Relaxed structures from a DFT study of these cases:
- an O vacancy near the interface of amorphous Al2O3 on amorphous In3GaZn2O8
- an O vacancy with added 2 H near the interface of amorphous Al2O3 on amorphous In3GaZn2O8

They can include metastable forms and reference structures, such as a clean host or a free molecule. Learned potentials proposed many of the starting structures, and made any amorphous part.

A periodic cell (Al52Ga10H2In30O157Zn20, charge +4), relaxed in r2SCAN:
271
Lattice="11 0 0 0 11 0 0 0 26.1985" pbc="T T T"
In 8.309 3.538 0.169
O 0.009 10.242 0.422
In 2.57 3.688 0.683
O 5.755 6.976 0.71
Zn 3.631 0.311 0.788
O 9.149 5.191 0.966
Ga 5.747 5.084 1.117
In 3.731 7.412 1.114
O 5.925 3.11 1.182
In 9.354 9.176 1.283
O 3.851 5.173 1.449
Zn 7.526 0.892 1.462
In 10.997 5.878 1.484
O 8.995 2.264 1.685
Zn 10.929 2.297 1.676
O 3.146 9.579 1.695
O 3.223 2.005 1.937
Zn 1.279 10.086 1.902
O 0.937 3.954 2.139
O 5.923 0.173 2.369
O 9.442 7.438 2.35
O 8.723 10.637 2.608
O 0.781 0.836 2.718
Zn 8.363 5.701 2.708
O 6.468 5.526 2.849
In 5.222 2.092 2.873
O 3.934 7.274 3.147
O 0.671 6.567 3.384
Ga 2.31 1.549 3.54
Zn 4.187 5.208 3.472
O 0.157 9.421 3.53
Zn 8.812 2.817 3.583
In 4.221 9.457 3.569
Ga 10.15 10.998 3.829
O 7.125 2 3.939
O 9.489 4.578 3.949
Ga 10.219 7.689 4.079
O 3.642 0.43 4.235
O 6.103 8.93 4.187
In 7.156 10.72 4.248
O 4.689 3.538 4.252
In 0.685 4.42 4.281
Zn 2.347 7.12 4.345
O 9.999 1.631 4.61
In 6.455 6.912 4.63
O 2.638 5.287 4.787
O 1.772 2.62 4.909
O 8.566 7.209 4.967
O 2.919 8.763 5.179
Zn 1.151 9.493 5.349
O 9.008 10.266 5.408
In 6.304 2.933 5.657
O 6.917 5.045 5.694
O 10.907 8.041 5.81
O 6.395 0.519 6.04
Zn 4.332 0.52 6.083
In 9.01 4.958 6.097
O 0.148 4.915 6.217
O 5.047 6.854 6.182
In 3.137 3.949 6.253
In 9.184 1.124 6.531
Zn 1.185 1.636 6.588
O 4.51 2.387 6.613
O 8.106 2.988 6.767
In 8.974 8.409 6.85
O 1.066 10.693 6.81
Zn 0.431 6.575 7.108
In 3.903 8.251 7.113
Zn 5.874 5.508 7.324
O 10.603 2.217 7.453
O 9.416 6.411 7.642
O 4.324 10.278 7.572
O 2.137 2.861 7.772
O 1.818 7.787 7.827
O 7.185 8.72 7.846
In 6.469 10.758 8.045
O 4.182 4.729 8.057
Ga 0.957 9.502 8.204
O 8.414 0.544 8.403
In 4.013 2.535 8.714
O 10.205 9.092 8.698
O 5.975 1.717 8.928
In 7.773 2.816 8.89
O 6.838 4.87 8.905
In 0.371 3.045 9.162
O 4.429 7.989 9.182
Zn 8.67 5.609 9.268
O 9.428 3.865 9.759
Zn 2.256 7.528 9.813
In 6.588 8.099 9.805
O 1.849 9.63 9.813
O 3.326 1.013 9.945
In 4.004 10.059 9.873
In 4.776 5.245 10.046
O 6.143 10.136 10.145
In 9.244 0.133 10.274
O 10.919 1.284 10.284
Ga 10.155 8.073 10.306
O 1.82 3.808 10.411
O 8.503 7.22 10.386
Zn 1.574 0.445 10.63
O 0.51 6.908 10.582
O 4.606 3.275 10.71
Zn 5.924 1.672 10.933
O 7.941 1.721 10.906
O 3.19 6.366 11.051
O 6.016 6.503 11.137
O 9.877 9.52 11.5
Ga 2.98 2.855 11.597
In 9.167 3.022 11.937
In 1.395 5.38 11.869
O 3.769 9.526 11.998
Zn 7.847 6.464 12.161
O 2.125 1.356 12.273
In 4.512 7.471 12.318
O 10.805 4.059 12.459
O 5.334 1.202 12.68
O 7.957 4.617 12.695
O 6.273 8.539 12.728
O 2.912 4.195 12.844
Zn 5.563 10.32 12.787
O 10.018 1.388 13.25
Ga 9.96 8.967 13.292
Ga 0.837 1.45 13.54
O 8.747 7.575 13.514
In 2.503 9.484 13.654
O 0.661 8.415 13.761
O 0.907 5.704 14.04
O 3.425 7.55 14.03
Ga 5.913 2.002 14.199
Al 10.968 4.259 14.185
O 5.64 3.854 14.279
Al 7.419 4.223 14.312
O 7.724 2.437 14.442
Zn 3.835 4.508 14.39
O 1.387 0.01 14.56
In 7.185 8.537 14.602
O 0.97 2.899 14.668
O 6.39 10.486 14.673
O 9.43 9.931 14.816
Al 0.787 7.123 14.984
In 9.16 1.072 15.185
O 9.578 4.445 15.287
O 7.321 5.672 15.421
O 3.092 9.412 15.754
O 5.28 1.57 15.933
O 4.086 5.795 15.932
O 10.245 7.274 15.902
Al 3.671 7.662 15.864
Al 9.006 5.996 16.035
O 5.654 7.71 15.971
O 3.045 3.539 16.247
Al 6.174 0.066 16.297
O 1.96 6.897 16.261
Al 9.796 8.985 16.312
Al 1.845 10.571 16.255
Al 1.257 2.644 16.39
Al 5.793 5.894 16.434
O 8.115 8.473 16.645
O 10.435 2.049 16.653
Al 2.452 5.21 16.715
O 7.86 0.39 16.801
O 2.05 1.183 16.929
Al 4.581 2.891 16.917
O 0.318 9.763 16.928
O 0.727 4.276 17.069
Al 9.783 3.605 17.256
O 5.747 4.212 17.252
O 5.533 9.88 17.445
Al 6.569 8.311 17.508
O 8.92 5.207 17.641
O 8.062 2.897 17.773
O 3.91 7.762 17.936
O 6.65 6.449 18.002
Al 7.289 4.461 18.106
Al 7.969 1.248 18.33
O 2.63 10.301 18.266
O 4.234 2.052 18.414
Al 4.113 9.428 18.376
O 2.579 5.296 18.494
Al 0.865 9.64 18.647
Al 2.578 1.18 18.714
O 1.505 2.609 19.02
Al 1.063 4.371 18.956
Al 2.73 6.965 18.973
O 10.207 3.486 19.142
O 1.354 8.017 19.122
O 6.526 0.654 19.223
O 6.882 8.604 19.279
O 10.174 9.086 19.265
O 9.338 0.892 19.411
O 0.029 5.745 19.397
O 0.788 0.211 19.578
Al 10.901 1.871 19.555
Al 7.249 6.875 19.695
Al 5.091 1.588 19.896
O 7.507 4.73 19.876
Al 9.428 5.043 19.887
Al 10.712 7.432 19.858
O 8.95 6.823 20.115
O 4.597 9.408 20.209
Al 6.441 10.066 20.291
Al 9.51 10.339 20.273
O 3.424 0.939 20.407
O 3.362 6.853 20.648
O 5.912 6.42 20.839
O 5.839 2.909 20.915
O 1.686 4.51 21.131
O 8.015 10.201 21.144
Al 6.156 4.683 21.216
O 0.404 1.867 21.347
Al 4.856 7.819 21.31
Al 0.967 0.161 21.422
O 5.623 0.401 21.47
O 0.43 7.259 21.503
O 2.174 9.865 21.545
Al 3.864 10.586 21.505
O 9.794 4.633 21.668
O 10.49 10.272 21.737
Al 2.982 5.551 21.763
Al 1.416 3.03 22.101
O 6.203 8.718 22.085
Al 6.388 1.823 22.229
O 4.369 4.631 22.344
Al 0.278 5.573 22.313
Al 1.81 8.2 22.258
O 8.104 2.058 22.745
O 7.198 4.686 22.716
O 3.657 8.188 22.668
Al 7.641 9.434 22.669
Al 8.754 3.775 22.805
O 2.771 2.285 23.01
O 2.022 6.27 23.104
O 0.705 3.963 23.357
Al 10.632 9.91 23.446
O 3.966 10.837 23.361
O 0.986 0.284 23.518
Al 4.092 3.34 23.538
O 9.1 8.82 23.523
O 5.573 2.381 23.69
O 0.87 8.587 23.796
O 7.062 10.729 23.847
O 10.579 6.184 23.901
Al 2.613 0.758 23.984
Al 8.267 1.037 24.237
Al 6.702 5.537 24.171
O 5.394 6.646 24.28
Al 4.099 7.794 24.286
O 9.296 3.778 24.495
Al 9.441 7.357 24.455
Al 5.345 10.659 24.477
O 9.778 0.221 24.55
Al 1.194 6.853 24.658
O 7.825 6.79 24.793
Al 0.017 3.991 24.92
O 5.193 9.004 25.078
O 3.932 3.388 25.305
Al 0.38 0.654 25.418
O 2.777 7.439 25.449
O 6.513 4.416 25.515
H 7.813 9.743 25.467
Al 5.635 2.526 25.614
Al 6.473 7.788 25.552
O 2.191 0.645 25.676
O 7.468 1.718 25.661
O 5.035 0.799 25.767
O 0.277 2.451 25.873
O 1.024 5.243 25.853
O 10.613 7.719 25.911
H 0.034 8.621 25.92
O 7.7 9.078 26.165

A periodic cell (Al52Ga10H2In30O157Zn20, charge +4), relaxed in r2SCAN:
271
Lattice="11 0 0 0 11 0 0 0 26.1985" pbc="T T T"
In 8.31 3.531 0.186
O 0.052 10.39 0.49
O 5.765 6.99 0.727
Zn 3.651 0.321 0.782
In 2.623 3.697 0.752
Ga 5.775 5.105 1.134
O 9.051 5.167 1.051
In 3.739 7.428 1.137
O 5.961 3.14 1.184
In 9.559 9.109 1.156
In 10.909 5.957 1.385
Zn 7.629 0.822 1.485
O 3.878 5.197 1.467
O 9.032 2.229 1.679
Zn 10.965 2.252 1.694
O 3.195 9.597 1.701
Zn 1.337 10.109 1.903
O 3.27 2 1.952
O 0.928 3.968 2.071
O 5.992 0.154 2.356
O 9.437 7.442 2.357
O 8.789 10.533 2.56
O 0.841 0.841 2.76
Zn 8.355 5.704 2.804
In 5.287 2.071 2.856
O 6.442 5.545 2.89
O 3.949 7.293 3.162
O 0.681 6.553 3.335
Zn 4.26 5.216 3.5
O 0.218 9.401 3.525
Ga 2.366 1.554 3.566
Zn 8.855 2.788 3.577
In 4.235 9.45 3.595
Ga 10.174 10.957 3.793
O 7.167 1.981 3.942
O 9.506 4.545 3.976
Ga 10.243 7.687 4.058
O 3.69 0.428 4.247
O 4.717 3.504 4.231
In 0.712 4.455 4.224
O 6.106 8.935 4.245
In 7.199 10.693 4.235
Zn 2.344 7.118 4.32
O 10.012 1.576 4.603
In 6.474 6.923 4.673
O 2.678 5.288 4.768
O 1.784 2.643 4.902
O 8.59 7.181 4.955
O 2.923 8.751 5.191
Zn 1.161 9.493 5.353
O 9.025 10.227 5.403
In 6.317 2.93 5.643
O 6.943 5.039 5.712
O 10.925 8.024 5.796
O 6.433 0.513 6.039
Zn 4.373 0.524 6.091
In 9.05 4.912 6.11
O 0.203 4.909 6.191
O 5.05 6.833 6.202
In 3.118 3.95 6.258
In 9.187 1.094 6.52
Zn 1.169 1.643 6.56
O 4.519 2.397 6.609
O 8.113 2.966 6.764
In 8.994 8.382 6.836
O 1.055 10.696 6.811
Zn 0.458 6.564 7.091
In 3.906 8.243 7.111
Zn 5.878 5.479 7.329
O 10.591 2.236 7.427
O 9.442 6.382 7.639
O 4.343 10.271 7.573
O 2.138 2.835 7.772
O 1.824 7.784 7.829
O 7.203 8.7 7.835
In 6.49 10.741 8.039
O 4.176 4.72 8.064
Ga 0.959 9.499 8.2
O 8.429 0.537 8.406
In 4.021 2.526 8.706
O 10.211 9.074 8.691
O 5.979 1.7 8.928
In 7.777 2.799 8.882
O 6.841 4.854 8.916
In 0.373 3.027 9.148
O 4.434 7.983 9.181
Zn 8.675 5.595 9.261
O 9.43 3.849 9.759
Zn 2.259 7.527 9.812
In 6.593 8.082 9.786
O 1.86 9.627 9.805
In 4.017 10.057 9.862
O 3.34 1.012 9.954
In 4.775 5.243 10.048
O 6.157 10.118 10.14
In 9.242 0.129 10.284
O 10.927 1.264 10.266
Ga 10.154 8.063 10.298
O 1.809 3.798 10.41
O 8.506 7.205 10.382
Zn 1.583 0.434 10.623
O 0.514 6.91 10.589
O 4.606 3.273 10.709
Zn 5.92 1.676 10.931
O 7.937 1.715 10.911
O 3.189 6.363 11.052
O 6.014 6.505 11.139
O 9.87 9.509 11.498
Ga 2.977 2.847 11.585
In 9.157 3.033 11.927
In 1.391 5.374 11.861
O 3.766 9.531 11.993
Zn 7.84 6.467 12.159
O 2.119 1.35 12.269
In 4.506 7.477 12.311
O 10.786 4.075 12.461
O 5.329 1.202 12.678
O 7.946 4.619 12.698
O 6.267 8.541 12.736
O 2.9 4.185 12.836
Zn 5.56 10.322 12.777
O 10.007 1.39 13.238
Ga 9.953 8.961 13.288
Ga 0.826 1.454 13.527
O 8.741 7.569 13.521
In 2.499 9.498 13.65
O 0.657 8.426 13.765
O 0.907 5.708 14.043
O 3.419 7.568 14.026
Ga 5.904 1.995 14.201
Al 10.96 4.27 14.184
O 5.622 3.849 14.278
Al 7.393 4.224 14.308
O 7.713 2.443 14.45
Zn 3.819 4.503 14.383
O 1.382 0.022 14.56
In 7.182 8.55 14.6
O 0.961 2.904 14.654
O 6.386 10.499 14.675
O 9.417 9.931 14.81
Al 0.782 7.131 14.982
In 9.15 1.071 15.174
O 9.582 4.454 15.307
O 7.311 5.667 15.426
O 3.085 9.425 15.76
O 5.27 1.574 15.939
O 4.076 5.803 15.918
O 10.24 7.282 15.905
Al 3.661 7.673 15.857
Al 8.995 6.01 16.036
O 5.643 7.718 15.968
O 3.036 3.545 16.237
Al 6.168 0.074 16.302
O 1.955 6.909 16.258
Al 9.788 8.994 16.311
Al 1.835 10.584 16.253
Al 1.248 2.65 16.372
Al 5.778 5.902 16.429
O 10.425 2.054 16.636
O 8.106 8.472 16.643
Al 2.45 5.222 16.704
O 7.857 0.391 16.802
O 2.033 1.196 16.938
Al 4.567 2.897 16.916
O 0.307 9.78 16.927
O 0.724 4.282 17.052
Al 9.767 3.613 17.224
O 5.728 4.222 17.25
O 5.521 9.888 17.448
Al 6.555 8.318 17.503
O 8.912 5.219 17.648
O 8.048 2.91 17.751
O 3.902 7.764 17.946
O 6.636 6.457 17.997
Al 7.272 4.472 18.095
Al 7.964 1.265 18.321
O 2.62 10.315 18.273
O 4.217 2.067 18.419
Al 4.097 9.433 18.373
O 2.567 5.305 18.485
Al 0.855 9.657 18.646
Al 2.562 1.195 18.722
Al 1.045 4.382 18.919
O 1.5 2.631 19.041
Al 2.717 6.969 18.983
O 10.197 3.494 19.113
O 1.337 8.025 19.1
O 6.512 0.681 19.211
O 6.864 8.617 19.273
O 10.161 9.109 19.26
O 9.324 0.912 19.417
O 0.025 5.752 19.398
O 0.781 0.23 19.582
Al 10.892 1.888 19.56
Al 7.23 6.89 19.687
Al 9.41 5.051 19.845
Al 10.694 7.449 19.832
Al 5.076 1.609 19.901
O 7.489 4.734 19.864
O 8.937 6.831 20.081
O 4.586 9.421 20.213
Al 6.424 10.093 20.261
Al 9.493 10.355 20.275
O 3.408 0.957 20.416
O 3.338 6.864 20.665
O 5.896 6.434 20.835
O 5.816 2.931 20.928
O 7.988 10.203 21.13
O 1.674 4.566 21.168
Al 6.153 4.7 21.205
Al 4.832 7.828 21.323
Al 0.956 0.175 21.431
O 0.396 1.887 21.354
O 5.616 0.422 21.458
O 0.404 7.293 21.476
Al 3.853 10.6 21.502
O 9.782 4.627 21.628
O 2.16 9.871 21.556
O 10.469 10.3 21.739
Al 2.956 5.61 21.84
Al 1.404 3.061 22.097
O 6.164 8.718 22.117
Al 6.374 1.839 22.241
Al 0.281 5.597 22.225
Al 1.768 8.211 22.281
O 4.338 4.673 22.396
O 7.189 4.697 22.705
O 3.618 8.164 22.692
Al 7.603 9.451 22.66
O 8.105 2.081 22.765
Al 8.745 3.785 22.778
O 2.749 2.321 23.022
O 1.898 6.317 23.148
O 0.652 3.995 23.339
O 3.965 10.85 23.355
O 0.987 0.288 23.516
O 9.056 8.876 23.522
Al 10.598 9.932 23.45
Al 4.076 3.364 23.566
O 5.554 2.398 23.692
O 10.31 6.264 23.738
O 0.796 8.593 23.797
O 7.038 10.758 23.83
Al 2.614 0.777 23.971
H 9.844 5.46 24.097
Al 8.264 1.022 24.235
Al 6.659 5.539 24.16
O 5.351 6.647 24.307
Al 4.079 7.817 24.316
O 9.343 3.959 24.483
Al 5.337 10.678 24.483
O 9.779 0.225 24.552
Al 9.349 7.517 24.596
O 7.782 6.779 24.781
Al 1.113 6.998 24.782
Al 0.103 3.873 24.948
O 5.2 9.021 25.09
O 3.924 3.395 25.331
Al 0.406 0.626 25.426
O 6.505 4.404 25.489
O 2.758 7.489 25.484
H 7.816 9.756 25.481
O 7.495 1.744 25.64
Al 5.653 2.552 25.618
Al 6.465 7.788 25.557
O 2.228 0.671 25.661
O 5.064 0.819 25.774
O 0.942 5.265 25.767
O 0.253 2.393 25.87
O 10.565 7.571 25.932
O 7.804 9.01 26.098

A periodic cell (Al52Ga10H2In30O157Zn20, charge +4), relaxed in r2SCAN:
271
Lattice="11 0 0 0 11 0 0 0 26.1985" pbc="T T T"
In 8.306 3.552 0.17
O 0.091 10.39 0.477
O 5.719 6.966 0.591
In 2.61 3.693 0.718
Zn 3.668 0.328 0.781
O 9.071 5.219 0.982
Ga 5.76 5.086 1.071
In 3.719 7.42 1.112
O 5.93 3.111 1.159
In 9.605 9.152 1.245
Zn 7.631 0.837 1.449
O 3.869 5.196 1.436
In 10.931 5.98 1.397
O 9.031 2.267 1.67
Zn 10.962 2.276 1.703
O 3.208 9.595 1.686
O 3.264 2.002 1.939
Zn 1.358 10.131 1.913
O 0.931 3.984 2.076
O 6 0.15 2.338
O 9.444 7.442 2.402
O 8.796 10.592 2.583
Zn 8.356 5.711 2.745
O 0.838 0.857 2.766
In 5.288 2.066 2.848
O 6.442 5.568 2.819
O 3.968 7.293 3.134
O 0.703 6.565 3.348
Zn 4.269 5.208 3.467
O 0.215 9.418 3.521
Ga 2.373 1.569 3.563
Zn 8.849 2.807 3.575
In 4.253 9.453 3.578
Ga 10.188 10.986 3.822
O 7.167 1.985 3.937
O 9.499 4.572 3.949
Ga 10.251 7.678 4.085
O 3.7 0.433 4.232
O 4.724 3.505 4.216
In 0.717 4.462 4.221
O 6.133 8.934 4.202
In 7.211 10.707 4.23
Zn 2.373 7.12 4.314
O 10.017 1.613 4.614
In 6.484 6.925 4.652
O 2.695 5.289 4.756
O 1.791 2.649 4.905
O 8.592 7.186 4.999
O 2.944 8.756 5.178
Zn 1.179 9.496 5.347
O 9.038 10.25 5.412
In 6.318 2.93 5.64
O 6.929 5.041 5.683
O 10.934 8.042 5.808
O 6.434 0.516 6.035
Zn 4.373 0.525 6.083
In 9.038 4.954 6.088
O 0.19 4.926 6.176
O 5.072 6.861 6.196
In 3.127 3.958 6.253
In 9.182 1.119 6.525
Zn 1.177 1.652 6.568
O 4.519 2.399 6.605
O 8.114 2.991 6.765
O 1.084 10.7 6.806
In 8.997 8.4 6.854
Zn 0.459 6.571 7.096
In 3.913 8.253 7.115
Zn 5.886 5.495 7.318
O 10.601 2.224 7.449
O 9.45 6.394 7.647
O 4.344 10.282 7.572
O 2.139 2.858 7.773
O 1.83 7.791 7.832
O 7.208 8.72 7.855
In 6.486 10.756 8.046
O 4.185 4.733 8.053
Ga 0.965 9.509 8.199
O 8.424 0.554 8.411
In 4.02 2.535 8.705
O 10.216 9.09 8.697
O 5.979 1.717 8.931
In 7.778 2.817 8.886
O 6.844 4.872 8.907
In 0.373 3.039 9.159
O 4.435 7.994 9.186
Zn 8.679 5.609 9.264
O 9.431 3.863 9.769
Zn 2.257 7.534 9.818
In 6.593 8.1 9.804
O 1.856 9.638 9.809
In 4.011 10.068 9.867
O 3.33 1.022 9.952
In 4.777 5.255 10.04
O 6.149 10.137 10.148
In 9.239 0.143 10.287
O 10.919 1.285 10.292
Ga 10.156 8.078 10.307
O 1.803 3.817 10.418
O 8.508 7.217 10.389
Zn 1.577 0.447 10.634
O 0.515 6.925 10.603
O 4.601 3.286 10.707
Zn 5.922 1.69 10.936
O 7.938 1.73 10.917
O 3.188 6.365 11.051
O 6.016 6.508 11.14
O 9.868 9.524 11.505
Ga 2.975 2.863 11.589
In 9.165 3.038 11.939
In 1.387 5.387 11.88
O 3.757 9.529 11.995
Zn 7.843 6.467 12.163
O 2.116 1.37 12.276
In 4.503 7.474 12.314
O 10.787 4.086 12.487
O 5.323 1.21 12.681
O 7.94 4.62 12.706
O 6.257 8.549 12.732
O 2.894 4.193 12.848
Zn 5.547 10.329 12.779
O 10.012 1.414 13.268
Ga 9.943 8.97 13.297
Ga 0.836 1.47 13.549
O 8.729 7.578 13.524
In 2.486 9.482 13.645
O 0.642 8.42 13.778
O 3.406 7.548 14.024
O 0.914 5.709 14.07
Ga 5.89 1.994 14.212
Al 10.964 4.271 14.213
O 5.6 3.849 14.281
Al 7.367 4.223 14.307
Zn 3.793 4.502 14.408
O 7.699 2.448 14.464
O 1.385 0.018 14.552
In 7.165 8.553 14.601
O 0.961 2.907 14.696
O 6.368 10.501 14.677
O 9.404 9.943 14.813
Al 0.772 7.133 15.006
In 9.15 1.091 15.195
O 9.589 4.456 15.338
O 7.3 5.659 15.431
O 3.081 9.414 15.749
O 5.255 1.569 15.948
O 4.054 5.799 15.939
O 10.225 7.284 15.916
Al 3.653 7.666 15.854
Al 8.981 6.01 16.049
O 5.625 7.709 15.966
Al 1.841 10.58 16.243
Al 6.158 0.069 16.306
O 3.022 3.549 16.285
O 1.945 6.918 16.289
Al 9.772 8.997 16.308
Al 1.245 2.661 16.424
Al 5.762 5.892 16.432
O 8.09 8.472 16.638
O 10.423 2.066 16.683
Al 2.432 5.227 16.747
O 7.847 0.401 16.804
O 2.036 1.187 16.932
Al 4.554 2.882 16.94
O 0.303 9.777 16.905
O 0.716 4.308 17.089
Al 9.764 3.634 17.249
O 5.713 4.21 17.257
O 5.513 9.875 17.441
Al 6.545 8.306 17.506
O 8.894 5.229 17.667
O 8.041 2.916 17.779
O 6.614 6.449 17.989
O 3.891 7.758 17.982
Al 7.254 4.473 18.104
Al 7.944 1.264 18.331
O 2.622 10.297 18.263
O 4.214 2.035 18.438
Al 4.104 9.428 18.39
O 2.555 5.326 18.537
Al 0.837 9.663 18.619
Al 2.546 1.181 18.721
O 1.489 2.638 19.009
Al 1.026 4.403 18.98
Al 2.671 7.001 18.991
O 1.295 8.046 19.124
O 6.51 0.635 19.217
O 10.189 3.52 19.152
O 10.131 9.13 19.234
O 6.845 8.593 19.275
O 9.32 0.928 19.411
O 10.99 5.787 19.42
O 0.793 0.248 19.524
Al 10.883 1.9 19.54
Al 7.178 6.858 19.699
Al 5.077 1.567 19.915
O 7.448 4.769 19.871
Al 9.376 5.076 19.866
Al 10.639 7.477 19.851
O 8.892 6.852 20.1
O 4.578 9.398 20.226
Al 6.429 10.047 20.297
Al 9.476 10.374 20.258
O 3.375 0.94 20.44
O 5.779 6.399 20.793
O 3.161 6.97 20.762
O 5.874 2.867 20.907
O 1.602 4.556 21.121
O 8.002 10.203 21.144
Al 6.074 4.658 21.206
Al 1.011 0.17 21.349
O 0.416 1.871 21.333
Al 4.834 7.828 21.36
O 5.598 0.389 21.456
O 0.349 7.34 21.514
O 2.169 9.835 21.505
Al 3.856 10.576 21.514
O 9.726 4.676 21.662
O 10.503 10.341 21.681
Al 2.916 5.544 21.798
Al 1.375 3.067 22.092
Al 1.905 8.109 22.09
O 6.221 8.687 22.064
Al 6.397 1.79 22.248
O 4.273 4.517 22.183
Al 0.207 5.639 22.251
O 7.123 4.672 22.699
O 3.665 8.241 22.73
Al 7.645 9.415 22.675
O 8.111 2.079 22.794
Al 8.692 3.806 22.803
O 2.717 2.339 23.035
O 1.896 6.312 23.113
O 0.624 4.024 23.321
Al 10.555 10.03 23.386
O 3.961 10.841 23.367
O 1.025 0.243 23.53
Al 4.085 3.367 23.534
O 9.149 8.883 23.482
O 5.553 2.391 23.679
O 10.329 6.369 23.833
O 0.918 8.661 23.789
O 7.026 10.768 23.759
Al 2.638 0.808 23.979
O 5.026 6.26 24.044
Al 6.564 5.55 24.136
H 9.843 5.581 24.183
Al 8.243 0.988 24.255
Al 4.143 7.682 24.304
H 1.546 9.168 24.328
O 9.808 0.282 24.522
O 9.334 3.976 24.492
Al 5.364 10.601 24.456
O 7.643 6.847 24.622
Al 1.097 6.843 24.808
Al 9.23 7.678 24.817
Al 0.083 3.855 24.931
O 5.332 8.9 25.009
O 3.925 3.351 25.309
Al 0.413 0.639 25.432
O 2.744 7.502 25.446
O 6.522 4.423 25.503
Al 5.645 2.504 25.6
O 2.239 0.663 25.663
O 5.081 0.75 25.747
O 7.487 1.734 25.654
Al 6.685 7.931 25.729
O 0.995 5.186 25.764
O 0.272 2.395 25.872
O 10.715 7.544 25.973
O 8.194 8.762 26.025
